Relaxed structures from a DFT study of an adlayer of CH3C on Mo(321)

They can include metastable forms and reference structures, such as a clean host or a free molecule. Learned potentials proposed many of the starting structures, and made any amorphous part.

A slab (C22H33Mo66), relaxed in rev-vdW-DF2 with the first 30 atoms held:
121
Lattice="9.9571 0 0 -1.9914 11.1768 0 0 0 25" pbc="T T F"
Mo 0 0 6
Mo 7.966 1.863 6
Mo 5.974 3.726 6
Mo 3.983 5.588 6
Mo 1.991 7.451 6
Mo 0 9.314 6
Mo 2.987 0.532 6.841
Mo 0.996 2.395 6.841
Mo 8.961 4.258 6.841
Mo 6.97 6.121 6.841
Mo 4.978 7.983 6.841
Mo 2.987 9.846 6.841
Mo 5.974 1.065 7.683
Mo 3.983 2.927 7.683
Mo 1.991 4.79 7.683
Mo 0 6.653 7.683
Mo 7.966 8.516 7.683
Mo 5.974 10.379 7.683
Mo 8.961 1.597 8.525
Mo 6.97 3.46 8.525
Mo 4.978 5.322 8.525
Mo 2.987 7.185 8.525
Mo 0.996 9.048 8.525
Mo -0.996 10.911 8.525
Mo 3.983 0.266 9.366
Mo 1.991 2.129 9.366
Mo 0 3.992 9.366
Mo 7.966 5.854 9.366
Mo 5.974 7.717 9.366
Mo 3.983 9.58 9.366
Mo 2.977 4.502 10.142
Mo 6.95 0.82 10.203
Mo 4.968 2.668 10.201
Mo 0.995 6.393 10.191
Mo -0.986 8.269 10.199
Mo 6.964 10.113 10.209
Mo 0.012 1.303 11.04
Mo 5.975 5.025 11.041
Mo 4.021 6.923 11.011
Mo 7.967 3.173 11.084
Mo 2.038 8.784 11.056
Mo 0.016 10.63 11.074
Mo 4.981 0.018 11.882
Mo 2.974 1.852 11.887
Mo 0.965 3.709 11.877
Mo 8.955 5.603 11.866
Mo 6.978 7.441 11.889
Mo 5.009 9.34 11.916
Mo 2.15 6.005 12.611
Mo 4.007 4.259 12.729
Mo 8.074 0.471 12.795
Mo 5.999 2.376 12.846
Mo 0.158 7.876 12.803
Mo 8.13 9.75 12.84
Mo 8.887 2.953 13.549
Mo 3.012 8.467 13.484
Mo 0.994 1.1 13.625
Mo 6.929 4.781 13.625
Mo 5.049 6.758 13.56
Mo 0.959 10.374 13.638
C 7.225 1.634 14.349
C 1.53 7.103 14.303
Mo 3.784 1.727 14.399
Mo 1.804 3.596 14.372
C 5.061 3.635 14.438
Mo -0.01 5.422 14.369
Mo 7.833 7.184 14.363
Mo 3.798 11.023 14.415
C 7.322 10.971 14.364
C -0.679 8.858 14.456
Mo 5.863 9.311 14.554
C 1.763 1.801 15.43
C 8.105 5.26 15.378
C 5.851 7.396 15.372
C 1.97 11.005 15.423
H 3.043 8.28 15.497
C 2.285 7.415 15.57
C 7.637 2.121 15.709
H 8.727 2.435 15.747
C 7.418 10.765 15.841
C 4.718 3.511 15.906
C 1.14 4.694 15.892
H 2.877 6.545 15.883
C -0.761 8.428 15.907
H 7.074 3.003 15.997
C 4.678 10.095 15.966
H -1.49 10.714 16.131
H 4.177 2.527 16.205
H 4.019 4.294 16.234
H 0.054 7.774 16.218
H 8.239 7.818 16.179
H 7.012 9.745 16.194
H 1.688 7.764 16.425
H 8.906 0.323 16.469
H 7.537 1.377 16.512
H 5.566 3.483 16.607
H -0.862 9.216 16.661
C 5.48 6.96 16.765
C 1.642 10.586 16.829
C 1.47 1.732 16.906
C 8.017 4.987 16.862
H 5.335 5.873 16.851
H 0.568 10.427 16.99
H 0.476 2.164 17.122
H 4.545 7.44 17.094
H 2.145 9.652 17.116
H 8.629 4.121 17.161
H 6.992 4.803 17.225
H 1.463 0.717 17.33
C 1.357 4.993 17.334
H 8.396 5.847 17.446
H 2.204 2.308 17.499
H 6.254 7.238 17.506
C 4.7 10.208 17.452
H 3.946 0.178 17.559
H 2.414 4.901 17.65
H 1 5.992 17.643
H 4.311 11.173 17.827
H 0.793 4.263 17.943
H 4.062 9.428 17.906
H 5.709 10.055 17.879

A slab (C24H36Mo66), relaxed in rev-vdW-DF2 with the first 30 atoms held:
126
Lattice="9.9571 0 0 -1.9914 11.1768 0 0 0 25" pbc="T T F"
Mo 0 0 6
Mo 7.966 1.863 6
Mo 5.974 3.726 6
Mo 3.983 5.588 6
Mo 1.991 7.451 6
Mo 0 9.314 6
Mo 2.987 0.532 6.841
Mo 0.996 2.395 6.841
Mo 8.961 4.258 6.841
Mo 6.97 6.121 6.841
Mo 4.978 7.983 6.841
Mo 2.987 9.846 6.841
Mo 5.974 1.065 7.683
Mo 3.983 2.927 7.683
Mo 1.991 4.79 7.683
Mo 0 6.653 7.683
Mo 7.966 8.516 7.683
Mo 5.974 10.379 7.683
Mo 8.961 1.597 8.525
Mo 6.97 3.46 8.525
Mo 4.978 5.322 8.525
Mo 2.987 7.185 8.525
Mo 0.996 9.048 8.525
Mo -0.996 10.911 8.525
Mo 3.983 0.266 9.366
Mo 1.991 2.129 9.366
Mo 0 3.992 9.366
Mo 7.966 5.854 9.366
Mo 5.974 7.717 9.366
Mo 3.983 9.58 9.366
Mo 6.974 0.79 10.192
Mo 4.973 2.661 10.194
Mo 2.977 4.538 10.206
Mo 0.974 6.399 10.191
Mo -1.019 8.267 10.185
Mo 6.991 10.091 10.154
Mo 0.032 1.325 11.037
Mo 8.009 3.189 11.017
Mo 3.965 6.903 11.037
Mo 1.992 8.765 11.022
Mo 5.99 5.032 11.065
Mo 0.022 10.64 11.064
Mo 2.979 1.886 11.914
Mo 1.025 3.758 11.88
Mo -0.997 5.597 11.896
Mo 6.951 7.458 11.852
Mo 4.942 9.289 11.904
Mo 2.981 11.175 11.923
Mo 8.116 0.402 12.606
Mo 0.004 7.987 12.681
Mo 6.144 2.271 12.769
Mo 4.081 4.151 12.811
Mo 2.048 6.149 12.798
Mo 7.99 9.786 12.88
Mo 6.963 4.763 13.511
Mo 1.03 10.428 13.525
Mo 1.044 1.08 13.562
Mo 9.023 2.929 13.583
Mo 4.899 6.59 13.575
Mo 2.946 8.607 13.653
C 7.535 1.518 14.301
C 5.393 3.443 14.288
C 1.108 7.418 14.349
C 3.281 5.38 14.374
Mo -0.16 5.513 14.422
Mo 5.691 8.91 14.435
Mo 6.006 0.008 14.528
Mo 1.896 3.711 14.454
Mo 7.74 7.131 14.454
Mo 3.839 1.684 14.606
C 7.694 9.316 14.821
C 2.163 0.269 15.11
C -0.092 3.514 15.374
C 5.862 6.934 15.408
C 3.855 9.28 15.457
C 5.935 3.819 15.624
H 6.845 4.519 15.58
C 7.822 1.084 15.709
C 0.976 8.12 15.698
H 1.483 9.104 15.729
H 8.882 0.814 15.793
C 2.922 5.465 15.821
H -0.092 8.313 15.875
H 7.302 0.09 16.012
C 5.027 0.897 16.037
C 2.82 2.647 16.005
C 8.79 6.317 15.972
H 1.89 4.988 16.061
H 2.723 6.506 16.102
H 6.313 2.952 16.167
H 5.217 4.353 16.248
C 7.299 9.509 16.249
H 6.174 9.307 16.388
H 7.557 1.775 16.516
H 3.629 5.022 16.524
C -0.089 11.089 16.54
H 1.351 7.556 16.568
H -0.439 10.057 16.642
H 7.444 10.518 16.648
C -0.371 3.28 16.832
C 5.726 6.651 16.883
H 7.742 8.781 16.948
C 3.584 9.054 16.925
H 1.15 0.566 17.017
H 8.52 3.429 17.078
H 0.83 11.165 17.141
H -0.094 2.26 17.156
H 6.313 5.776 17.193
H 4.695 6.485 17.221
H 3.441 7.994 17.184
H 2.689 9.592 17.276
C 5.277 0.993 17.505
C 2.808 2.877 17.474
H 0.19 3.97 17.481
C -1.033 6.358 17.456
H 6.113 7.489 17.489
H 4.425 9.407 17.552
H 6.152 0.412 17.846
H 5.432 2.037 17.833
H 3.807 3.184 17.833
H 2.087 3.634 17.819
H 0.01 6.213 17.794
H 8.333 5.55 17.923
H 8.565 7.302 17.91
H 2.583 1.942 18.014
H 4.413 0.634 18.093

A slab (C24H36Mo66), relaxed in rev-vdW-DF2 with the first 30 atoms held:
126
Lattice="9.9571 0 0 -1.9914 11.1768 0 0 0 25" pbc="T T F"
Mo 0 0 6
Mo 7.966 1.863 6
Mo 5.974 3.726 6
Mo 3.983 5.588 6
Mo 1.991 7.451 6
Mo 0 9.314 6
Mo 2.987 0.532 6.841
Mo 0.996 2.395 6.841
Mo 8.961 4.258 6.841
Mo 6.97 6.121 6.841
Mo 4.978 7.983 6.841
Mo 2.987 9.846 6.841
Mo 5.974 1.065 7.683
Mo 3.983 2.927 7.683
Mo 1.991 4.79 7.683
Mo 0 6.653 7.683
Mo 7.966 8.516 7.683
Mo 5.974 10.379 7.683
Mo 8.961 1.597 8.525
Mo 6.97 3.46 8.525
Mo 4.978 5.322 8.525
Mo 2.987 7.185 8.525
Mo 0.996 9.048 8.525
Mo -0.996 10.911 8.525
Mo 3.983 0.266 9.366
Mo 1.991 2.129 9.366
Mo 0 3.992 9.366
Mo 7.966 5.854 9.366
Mo 5.974 7.717 9.366
Mo 3.983 9.58 9.366
Mo 6.956 0.798 10.191
Mo 4.966 2.669 10.186
Mo 2.983 4.539 10.184
Mo 0.982 6.387 10.191
Mo -1.008 8.258 10.186
Mo 6.966 10.127 10.184
Mo 7.989 3.181 11.029
Mo 2.015 8.769 11.029
Mo 0.002 1.31 11.06
Mo 6.007 5.042 11.054
Mo 3.986 6.899 11.06
Mo 0.033 10.63 11.054
Mo 5.002 0.011 11.923
Mo 2.972 1.874 11.852
Mo 0.983 3.719 11.87
Mo -0.972 5.599 11.922
Mo 6.955 7.463 11.852
Mo 4.967 9.307 11.87
Mo 6.123 2.298 12.749
Mo 0.149 7.886 12.749
Mo 8.114 0.435 12.813
Mo 4.082 4.147 12.78
Mo 2.139 6.023 12.813
Mo 8.065 9.736 12.78
Mo 6.957 4.825 13.492
Mo 0.982 10.414 13.492
Mo 0.92 1.056 13.613
Mo 4.902 6.644 13.612
Mo 8.972 3.047 13.654
Mo 2.997 8.634 13.654
C 7.373 1.672 14.339
C 5.348 3.497 14.29
C 1.4 7.261 14.34
C -0.626 9.085 14.29
Mo 3.776 1.706 14.41
Mo 1.708 3.514 14.367
C 3.242 5.123 14.447
Mo 7.758 7.294 14.41
Mo 5.69 9.103 14.367
C 7.225 10.712 14.447
Mo 5.83 0.108 14.595
Mo -0.145 5.697 14.594
C 1.959 1.657 15.424
C 5.941 7.247 15.424
C -0.245 3.78 15.45
H 6.999 4.342 15.522
C 3.736 9.367 15.45
H 1.022 9.933 15.521
C 5.89 4.055 15.577
C -0.085 9.643 15.577
C 7.525 1.483 15.815
C 1.55 7.07 15.816
C 3.119 4.671 15.903
H 5.372 4.958 15.885
C 7.101 10.261 15.902
H -0.605 10.544 15.887
C 4.734 1.009 16.021
H 8.584 1.372 16.049
C 8.715 6.596 16.02
H 2.609 6.957 16.051
H 7.063 0.505 16.205
H 3.816 3.882 16.194
H 2.083 4.229 16.172
H 1.085 6.093 16.205
H 7.796 9.472 16.194
H 6.063 9.822 16.171
H 5.879 3.359 16.424
H -0.094 8.945 16.422
H 7.107 2.255 16.459
H 1.134 7.842 16.46
H 3.166 5.447 16.677
H 7.149 11.039 16.676
C 1.691 1.353 16.875
C -0.524 3.648 16.93
C 5.67 6.942 16.875
C 3.455 9.235 16.929
H 0.639 1.105 17.092
H 4.617 6.696 17.09
H 2.295 0.512 17.247
H 8.437 4.054 17.177
H 6.272 6.101 17.249
H 2.461 9.647 17.175
H 9.455 2.617 17.31
H 3.471 8.203 17.309
C 4.808 1.262 17.488
H 1.94 2.221 17.513
H 0.202 4.218 17.541
C -1.171 6.846 17.487
H 5.918 7.811 17.513
H 4.183 9.801 17.543
H 4.41 2.252 17.785
H 8.382 7.832 17.786
H 5.832 1.17 17.897
H -0.147 6.759 17.897
H 4.202 0.519 18.036
H 8.184 6.097 18.032

A slab (C24H36Mo66), relaxed in rev-vdW-DF2 with the first 30 atoms held:
126
Lattice="9.9571 0 0 -1.9914 11.1768 0 0 0 25" pbc="T T F"
Mo 0 0 6
Mo 7.966 1.863 6
Mo 5.974 3.726 6
Mo 3.983 5.588 6
Mo 1.991 7.451 6
Mo 0 9.314 6
Mo 2.987 0.532 6.841
Mo 0.996 2.395 6.841
Mo 8.961 4.258 6.841
Mo 6.97 6.121 6.841
Mo 4.978 7.983 6.841
Mo 2.987 9.846 6.841
Mo 5.974 1.065 7.683
Mo 3.983 2.927 7.683
Mo 1.991 4.79 7.683
Mo 0 6.653 7.683
Mo 7.966 8.516 7.683
Mo 5.974 10.379 7.683
Mo 8.961 1.597 8.525
Mo 6.97 3.46 8.525
Mo 4.978 5.322 8.525
Mo 2.987 7.185 8.525
Mo 0.996 9.048 8.525
Mo -0.996 10.911 8.525
Mo 3.983 0.266 9.366
Mo 1.991 2.129 9.366
Mo 0 3.992 9.366
Mo 7.966 5.854 9.366
Mo 5.974 7.717 9.366
Mo 3.983 9.58 9.366
Mo -1.003 8.246 10.143
Mo 6.96 0.8 10.198
Mo 4.957 2.658 10.205
Mo 2.974 4.537 10.198
Mo 0.986 6.393 10.189
Mo 6.975 10.126 10.181
Mo 7.996 3.175 11.024
Mo 2.002 8.775 11.044
Mo 0.023 1.333 11.074
Mo 5.985 5.037 11.053
Mo 3.973 6.905 11.061
Mo 0.028 10.665 11.052
Mo 6.94 7.443 11.83
Mo 2.98 1.888 11.928
Mo 1.022 3.725 11.897
Mo -0.984 5.589 11.867
Mo 4.935 9.311 11.867
Mo 4.995 0.015 11.966
Mo 8.052 9.681 12.642
Mo 0.006 7.97 12.659
Mo 8.137 0.427 12.774
Mo 6.124 2.291 12.793
Mo 4.077 4.171 12.819
Mo 2.063 6.122 12.769
Mo 6.98 4.796 13.482
Mo 0.998 10.465 13.525
Mo 9.007 2.999 13.627
Mo 4.866 6.669 13.576
Mo 0.929 0.949 13.664
Mo 2.872 8.655 13.811
C 5.387 3.539 14.285
Mo 7.702 7.148 14.346
C 1.182 7.356 14.297
Mo 5.735 9.094 14.326
C 7.457 1.659 14.355
C 3.283 5.397 14.374
C 7.369 10.626 14.369
Mo 1.871 3.742 14.486
Mo -0.173 5.598 14.451
Mo 5.943 0.133 14.631
Mo 3.731 1.706 14.636
C 2.224 0.22 15.188
C -0.133 3.616 15.402
C 5.944 7.207 15.391
H 1.837 9.177 15.423
C 1.21 8.188 15.533
C 4.026 9.382 15.5
C 5.876 4.007 15.608
H 6.881 4.568 15.554
H 0.209 8.606 15.7
C 7.688 1.377 15.812
C 2.927 5.507 15.822
C 7.359 10.119 15.802
C -1.099 6.522 15.929
H 8.756 1.233 15.985
C 2.728 2.711 16.039
H 8.154 9.382 15.969
C 4.97 0.994 16.108
H 5.205 4.718 16.085
H 1.876 5.068 16.058
H 2.768 6.551 16.108
H 6.4 9.575 16.133
H 7.249 0.367 16.157
H 6.088 3.193 16.302
H 7.314 2.107 16.53
H 3.612 5.046 16.537
H 1.568 7.744 16.475
H 7.42 10.883 16.588
C 0.053 11.044 16.638
H -0.312 10.024 16.818
C -0.417 3.506 16.878
C 5.789 6.896 16.859
C 3.708 9.152 16.96
H 1.335 0.546 17.146
H 8.475 3.683 17.107
H 6.425 6.052 17.164
H 4.766 6.657 17.184
H 3.548 8.095 17.224
H 1.007 11.119 17.175
H -0.143 2.515 17.287
H 2.81 9.702 17.282
C -0.976 6.808 17.387
C 2.743 2.956 17.507
H 0.148 4.249 17.466
H 6.114 7.756 17.473
C 5.22 1.13 17.576
H 4.539 9.501 17.6
H 0.07 6.771 17.746
H 8.554 7.782 17.691
H 3.74 3.3 17.836
H 6.105 0.565 17.919
H 5.369 2.181 17.888
H 2.01 3.7 17.856
H 8.434 6.039 17.963
H 2.56 2.024 18.066
H 4.37 0.774 18.183

A slab (C24H36Mo66), relaxed in rev-vdW-DF2 with the first 30 atoms held:
126
Lattice="9.9571 0 0 -1.9914 11.1768 0 0 0 25" pbc="T T F"
Mo 0 0 6
Mo 7.966 1.863 6
Mo 5.974 3.726 6
Mo 3.983 5.588 6
Mo 1.991 7.451 6
Mo 0 9.314 6
Mo 2.987 0.532 6.841
Mo 0.996 2.395 6.841
Mo 8.961 4.258 6.841
Mo 6.97 6.121 6.841
Mo 4.978 7.983 6.841
Mo 2.987 9.846 6.841
Mo 5.974 1.065 7.683
Mo 3.983 2.927 7.683
Mo 1.991 4.79 7.683
Mo 0 6.653 7.683
Mo 7.966 8.516 7.683
Mo 5.974 10.379 7.683
Mo 8.961 1.597 8.525
Mo 6.97 3.46 8.525
Mo 4.978 5.322 8.525
Mo 2.987 7.185 8.525
Mo 0.996 9.048 8.525
Mo -0.996 10.911 8.525
Mo 3.983 0.266 9.366
Mo 1.991 2.129 9.366
Mo 0 3.992 9.366
Mo 7.966 5.854 9.366
Mo 5.974 7.717 9.366
Mo 3.983 9.58 9.366
Mo 6.955 0.803 10.197
Mo 4.975 2.667 10.181
Mo 2.973 4.528 10.197
Mo 0.992 6.393 10.181
Mo -1.01 8.254 10.197
Mo 6.966 10.118 10.18
Mo 0.021 1.318 11.029
Mo 5.995 5.043 11.029
Mo 2.013 8.769 11.029
Mo 7.994 3.188 11.068
Mo 4.011 6.914 11.068
Mo 0.028 10.639 11.068
Mo 4.979 0.003 11.911
Mo 2.999 1.869 11.886
Mo 0.997 3.729 11.911
Mo -0.984 5.595 11.886
Mo 6.971 7.455 11.911
Mo 4.99 9.32 11.886
Mo 8.088 0.444 12.758
Mo 6.084 2.329 12.772
Mo 4.105 4.17 12.757
Mo 2.101 6.054 12.772
Mo 0.123 7.895 12.757
Mo 8.076 9.78 12.772
Mo 8.941 2.926 13.517
Mo 4.957 6.652 13.517
Mo 0.974 10.378 13.516
Mo 0.977 1.114 13.628
Mo 6.952 4.84 13.627
Mo 2.969 8.565 13.627
C 7.315 1.634 14.322
C 3.332 5.36 14.322
C -0.651 9.085 14.322
C 5.292 3.453 14.368
Mo 1.822 3.668 14.449
C 1.309 7.179 14.368
Mo 7.796 7.393 14.449
C 7.283 10.904 14.369
Mo 3.813 11.119 14.448
Mo 3.807 1.772 14.466
Mo -0.175 5.498 14.465
Mo 5.798 9.224 14.466
C 1.818 1.726 15.41
C 7.792 5.451 15.41
C 3.809 9.177 15.41
C 7.799 2.225 15.623
H 8.925 2.383 15.643
C 3.816 5.951 15.623
H 4.942 6.109 15.643
C -0.167 9.677 15.623
H 0.96 9.834 15.643
H 7.368 3.21 15.779
C 5.037 3.335 15.838
H 3.385 6.936 15.78
C 1.054 7.061 15.838
H -0.598 10.663 15.778
C 7.029 10.785 15.838
C 4.713 0.599 15.938
C 0.732 4.325 15.938
C 6.706 8.051 15.939
H 3.964 2.954 16.083
H -0.019 6.68 16.083
H 5.955 10.405 16.083
H 8.978 0.564 16.359
H 5.728 2.693 16.385
H 4.996 4.29 16.359
H 1.744 6.42 16.385
H 1.012 8.017 16.359
H 7.719 10.145 16.386
H 7.596 1.628 16.529
H 3.613 5.354 16.528
H -0.371 9.081 16.528
C 1.601 1.497 16.884
C 7.576 5.223 16.883
C 3.592 8.948 16.884
H 1.926 0.497 17.215
H 0.541 1.6 17.175
H 7.902 4.223 17.215
H 6.516 5.325 17.175
H 3.918 7.948 17.215
H 2.531 9.051 17.175
C 4.704 0.678 17.431
C 0.723 4.405 17.431
C 6.696 8.13 17.431
H 2.166 2.211 17.504
H 8.141 5.937 17.503
H 4.157 9.663 17.504
H 4.31 1.636 17.814
H 0.329 5.362 17.814
H 6.301 9.087 17.814
H 5.704 0.527 17.88
H 0.072 3.62 17.854
H 1.723 4.254 17.88
H 6.045 7.344 17.854
H 7.696 7.979 17.881
H 2.062 11.07 17.854

A slab (C28H42Mo66), relaxed in rev-vdW-DF2 with the first 30 atoms held:
136
Lattice="9.9571 0 0 -1.9914 11.1768 0 0 0 25" pbc="T T F"
Mo 0 0 6
Mo 7.966 1.863 6
Mo 5.974 3.726 6
Mo 3.983 5.588 6
Mo 1.991 7.451 6
Mo 0 9.314 6
Mo 2.987 0.532 6.841
Mo 0.996 2.395 6.841
Mo 8.961 4.258 6.841
Mo 6.97 6.121 6.841
Mo 4.978 7.983 6.841
Mo 2.987 9.846 6.841
Mo 5.974 1.065 7.683
Mo 3.983 2.927 7.683
Mo 1.991 4.79 7.683
Mo 0 6.653 7.683
Mo 7.966 8.516 7.683
Mo 5.974 10.379 7.683
Mo 8.961 1.597 8.525
Mo 6.97 3.46 8.525
Mo 4.978 5.322 8.525
Mo 2.987 7.185 8.525
Mo 0.996 9.048 8.525
Mo -0.996 10.911 8.525
Mo 3.983 0.266 9.366
Mo 1.991 2.129 9.366
Mo 0 3.992 9.366
Mo 7.966 5.854 9.366
Mo 5.974 7.717 9.366
Mo 3.983 9.58 9.366
Mo -1.001 8.243 10.138
Mo 6.972 0.806 10.197
Mo 4.974 2.664 10.188
Mo 2.972 4.535 10.194
Mo 0.987 6.385 10.193
Mo 6.978 10.131 10.176
Mo 5.981 5.045 11.043
Mo 1.999 8.771 11.027
Mo 0.03 10.669 11.04
Mo 0.036 1.354 11.075
Mo 8.01 3.18 11.069
Mo 3.96 6.9 11.105
Mo 6.908 7.452 11.816
Mo 5.002 0.023 11.928
Mo 2.984 1.89 11.915
Mo 0.99 3.719 11.949
Mo -0.986 5.59 11.882
Mo 4.95 9.312 11.861
Mo 0.012 7.968 12.645
Mo 8.073 9.702 12.613
Mo 8.181 0.468 12.764
Mo 6.129 2.306 12.771
Mo 4.052 4.166 12.765
Mo 2.008 6.07 12.783
Mo 6.963 4.83 13.455
Mo 1.014 10.477 13.488
Mo 0.991 0.986 13.699
Mo 4.812 6.649 13.712
Mo 2.903 8.67 13.733
Mo 9.027 3.072 13.787
C 5.365 3.552 14.241
C 7.451 1.672 14.326
C 3.207 5.304 14.334
Mo 7.718 7.219 14.291
C 1.216 7.356 14.283
Mo 5.783 9.149 14.312
C 7.399 10.688 14.337
Mo 1.854 3.644 14.546
Mo 5.973 0.083 14.555
Mo 3.841 1.726 14.586
Mo -0.194 5.652 14.58
C 2.301 0.265 15.181
H 1.891 9.286 15.248
H 6.838 4.699 15.436
C 6.079 7.327 15.449
C 1.254 8.29 15.426
C 5.898 4.039 15.526
H 3.946 7.025 15.491
C 4.051 9.355 15.471
C 3.392 6.028 15.609
H 0.259 8.736 15.564
C 7.64 1.308 15.762
C 7.434 10.177 15.762
H 8.702 1.192 15.948
H 2.414 6.373 15.948
C -1.088 6.912 15.905
H -1.678 9.497 15.884
H 7.265 0.254 16.047
C 3.151 2.921 16
C 0.315 3.03 16.016
C 9.185 4.056 16.014
C 5.013 0.888 16.07
H 5.227 4.682 16.091
H 6.526 9.557 16.101
H 6.225 3.222 16.165
C 0.701 4.534 16.25
H 3.872 5.481 16.425
H 1.624 7.936 16.402
H 7.204 1.96 16.512
H 7.446 10.923 16.566
C 0.4 10.971 16.615
H 1.321 10.397 16.776
H 0.589 1.073 16.866
C 5.921 7.059 16.924
C 3.739 9.084 16.922
H -0.431 10.335 16.956
C 0.37 2.084 17.193
C 8.3 4.158 17.248
H 7.62 5.005 17.182
H 6.505 6.19 17.247
H 3.509 8.035 17.161
H 2.454 0.631 17.322
H 4.905 6.882 17.294
C -1.044 7.445 17.302
H 2.877 9.662 17.283
C 3.479 3.229 17.413
H 7.698 3.265 17.435
H 8.324 8.366 17.443
C 5.303 0.918 17.539
H 4.564 3.348 17.539
H 6.3 7.915 17.508
C 1.038 5.054 17.631
H 1.968 5.633 17.639
H -0.016 7.672 17.634
H 4.592 9.363 17.565
H 6.115 0.232 17.829
H 9.395 2.066 17.776
H 3.022 4.128 17.827
H 5.608 1.916 17.896
H 1.173 2.364 17.887
H 0.263 5.731 17.989
H 8.507 6.726 18.034
H 3.21 2.388 18.077
H 4.424 0.653 18.151
H 8.897 4.295 18.158
H 1.137 4.262 18.39

A slab (C28H42Mo66), relaxed in rev-vdW-DF2 with the first 30 atoms held:
136
Lattice="9.9571 0 0 -1.9914 11.1768 0 0 0 25" pbc="T T F"
Mo 0 0 6
Mo 7.966 1.863 6
Mo 5.974 3.726 6
Mo 3.983 5.588 6
Mo 1.991 7.451 6
Mo 0 9.314 6
Mo 2.987 0.532 6.841
Mo 0.996 2.395 6.841
Mo 8.961 4.258 6.841
Mo 6.97 6.121 6.841
Mo 4.978 7.983 6.841
Mo 2.987 9.846 6.841
Mo 5.974 1.065 7.683
Mo 3.983 2.927 7.683
Mo 1.991 4.79 7.683
Mo 0 6.653 7.683
Mo 7.966 8.516 7.683
Mo 5.974 10.379 7.683
Mo 8.961 1.597 8.525
Mo 6.97 3.46 8.525
Mo 4.978 5.322 8.525
Mo 2.987 7.185 8.525
Mo 0.996 9.048 8.525
Mo -0.996 10.911 8.525
Mo 3.983 0.266 9.366
Mo 1.991 2.129 9.366
Mo 0 3.992 9.366
Mo 7.966 5.854 9.366
Mo 5.974 7.717 9.366
Mo 3.983 9.58 9.366
Mo 6.994 10.086 10.143
Mo 6.983 0.801 10.182
Mo 4.973 2.666 10.177
Mo 2.965 4.534 10.19
Mo 0.979 6.383 10.178
Mo -1.023 8.258 10.169
Mo 3.964 6.901 11.047
Mo 1.999 8.762 10.997
Mo 0.012 10.651 11.032
Mo 0.034 1.345 11.053
Mo 7.984 3.226 11.074
Mo 5.98 5.048 11.092
Mo 2.98 1.871 11.905
Mo 0.969 3.731 11.93
Mo 8.928 5.592 11.925
Mo 6.947 7.447 11.877
Mo 4.965 9.291 11.869
Mo 2.983 11.175 11.88
Mo 8.117 0.417 12.563
Mo 0.03 8 12.605
Mo 6.142 2.295 12.736
Mo 4.057 4.12 12.75
Mo 2.019 6.076 12.739
Mo 8.026 9.839 12.832
Mo 1.035 10.446 13.467
Mo 4.815 6.602 13.604
Mo 1.033 1.057 13.723
Mo 8.97 2.946 13.749
Mo 2.902 8.636 13.68
Mo 6.911 4.948 13.809
C 7.437 1.489 14.231
C 5.34 3.426 14.211
C 3.256 5.296 14.285
C 1.22 7.348 14.251
Mo 5.751 8.945 14.365
Mo 1.855 3.618 14.534
Mo -0.095 5.571 14.492
Mo 3.998 11.147 14.481
Mo 3.867 1.631 14.598
Mo 8.087 7.448 14.607
C 7.728 9.573 14.805
C 2.335 0.223 15.175
C 6.231 6.816 15.217
H 1.888 9.302 15.184
C 0.338 2.208 15.308
C 8.515 4.225 15.324
H 4.057 7.053 15.36
C 1.287 8.294 15.38
C 4.001 9.224 15.447
C 3.487 6.07 15.52
C 7.686 1.039 15.619
C 5.675 3.762 15.587
H 0.28 8.696 15.558
H 8.721 0.73 15.672
H 6.442 4.619 15.66
H 7.163 0.039 15.935
H 2.535 6.467 15.864
C 5.042 0.797 16.032
C 2.983 2.666 16.046
C 1.151 4.816 15.978
H 6.15 2.945 16.126
H 4.835 4.155 16.162
C -0.965 7.036 16.172
C 7.234 9.678 16.217
H 3.977 5.556 16.348
H 1.694 7.949 16.34
H 6.12 9.399 16.297
H 7.431 1.724 16.43
C 0.273 10.833 16.564
C 5.994 6.706 16.732
H -0.506 10.068 16.679
H 7.284 10.675 16.668
C 0.141 1.955 16.788
C 8.243 4.242 16.81
H 1.228 10.364 16.84
C 3.694 9.018 16.914
H 7.69 8.972 16.916
H 0.39 0.924 17.064
H 9.079 2.111 17.137
H 7.811 5.204 17.103
H 5.822 5.688 17.113
H 5.133 7.287 17.066
H 7.569 3.458 17.195
H 3.489 7.97 17.195
H 2.082 0.413 17.336
H 6.849 7.091 17.295
H 2.82 9.591 17.252
H 0.76 2.592 17.421
H 9.169 4.147 17.378
C 1.46 5.224 17.375
C 5.378 0.851 17.49
C 3.083 2.711 17.523
H 1.288 6.287 17.564
C -0.734 7.283 17.621
H 4.536 9.346 17.553
H 6.306 0.31 17.746
H 2.498 5.014 17.662
H 3.984 3.291 17.808
H 0.202 7.842 17.813
H 5.498 1.883 17.864
H 3.23 1.716 17.958
H 4.586 0.404 18.115
H 2.25 3.168 18.06
H 0.827 4.682 18.104
H 8.423 7.908 18.066
H -0.699 6.37 18.234
